Relaxed structures from a DFT study of the reaction C2H5* → H* + C2H4(g) (β-hydride elimination; the group's β H atom goes to a surface P atom that is bonded to its site) at the two atoms of one dimer (In-C2H5 and bare P) on otherwise clean InP(001)-2×4 with mixed dimers

They can include metastable forms and reference structures, such as a clean host or a free molecule. Learned potentials proposed many of the starting structures, and made any amorphous part.

A slab (C2H29In50P50, net moment 1 μB), relaxed in r2SCAN+rVV10 with the first 56 atoms held:
131
Lattice="16.6476 0 0 0 16.6476 0 0 0 27.5" pbc="T T F"
H 0.994 0 6
H 3.168 0 6
H 7.33 0 6
H 9.317 0 6
H 11.492 0 6
H 15.654 0 6
H 3.168 4.162 6
H 5.155 4.162 6
H 7.33 4.162 6
H 11.492 4.162 6
H 13.479 4.162 6
H 15.654 4.162 6
H 0.994 8.324 6
H 3.168 8.324 6
H 7.33 8.324 6
H 9.317 8.324 6
H 11.492 8.324 6
H 15.654 8.324 6
H 3.168 12.486 6
H 5.155 12.486 6
H 7.33 12.486 6
H 11.492 12.486 6
H 13.479 12.486 6
H 15.654 12.486 6
P 2.081 0 6.929
P 6.243 0 6.929
P 10.405 0 6.929
P 14.567 0 6.929
P 2.081 4.162 6.929
P 6.243 4.162 6.929
P 10.405 4.162 6.929
P 14.567 4.162 6.929
P 2.081 8.324 6.929
P 6.243 8.324 6.929
P 10.405 8.324 6.929
P 14.567 8.324 6.929
P 2.081 12.486 6.929
P 6.243 12.486 6.929
P 10.405 12.486 6.929
P 14.567 12.486 6.929
In 2.081 2.081 8.4
In 6.243 2.081 8.4
In 10.405 2.081 8.4
In 14.567 2.081 8.4
In 2.081 6.243 8.4
In 6.243 6.243 8.4
In 10.405 6.243 8.4
In 14.567 6.243 8.4
In 2.081 10.405 8.4
In 6.243 10.405 8.4
In 10.405 10.405 8.4
In 14.567 10.405 8.4
In 2.081 14.567 8.4
In 6.243 14.567 8.4
In 10.405 14.567 8.4
In 14.567 14.567 8.4
P 4.174 2.073 9.849
P 12.513 2.068 9.849
P 8.342 6.198 9.827
P 4.172 10.39 9.846
P 12.514 10.384 9.847
P 8.342 14.522 9.83
P 0.023 2.127 9.938
P 8.343 2.125 9.855
P 4.174 6.251 9.857
P 12.514 6.259 9.858
P 0.023 10.423 9.938
P 8.342 10.488 9.856
P 0.023 14.53 9.947
P 4.172 14.571 9.859
P 12.516 14.579 9.86
P 0.024 6.208 9.954
In 8.372 8.331 11.209
In 8.377 16.63 11.245
In 4.224 0.006 11.302
In 12.638 0.009 11.31
In 4.209 4.156 11.324
In 12.513 4.158 11.315
In 4.206 8.328 11.306
In 12.65 8.329 11.315
In 4.209 12.468 11.327
In 12.509 12.47 11.318
In 0.049 0.012 11.419
In 8.411 4.178 11.358
In 8.41 12.531 11.399
In 0.091 4.162 11.533
In 0.051 8.32 11.458
In 0.09 12.466 11.503
P 10.471 8.293 12.629
P 6.324 8.28 12.68
P 6.316 16.573 12.712
P 10.489 16.578 12.661
P 6.334 4.196 12.816
P 6.31 12.525 12.831
P 2.182 0.059 12.931
P 10.439 4.194 12.856
P 14.558 12.416 12.944
P 10.461 12.528 12.873
P 14.624 0.055 12.991
P 2.236 4.128 13.027
P 14.534 4.123 12.966
P 2.201 8.362 12.964
P 14.604 8.36 13.019
P 2.208 12.418 13.005
In 3.215 14.585 13.934
In 13.566 14.564 13.937
In 3.336 6.272 13.992
In 13.457 6.252 13.992
In 3.451 2.05 14.117
In 13.335 2.066 14.119
In 3.469 10.37 14.138
In 13.318 10.388 14.136
In 6.469 2.016 14.178
In 10.313 1.99 14.174
In 6.514 10.343 14.176
In 10.272 10.323 14.176
In 10.509 6.333 14.332
In 6.291 6.301 14.354
In 6.031 14.58 14.445
In 10.746 14.615 14.434
In 8.383 15.759 15.477
P 8.392 1.653 15.832
P 8.391 10.065 15.862
In 8.383 7.467 16.098
C 8.567 6.932 18.213
H 8.553 5.843 18.286
H 10.733 7.149 18.325
H 7.673 7.309 18.716
H 9.848 8.612 18.742
C 9.834 7.522 18.822
H 9.929 7.273 19.885
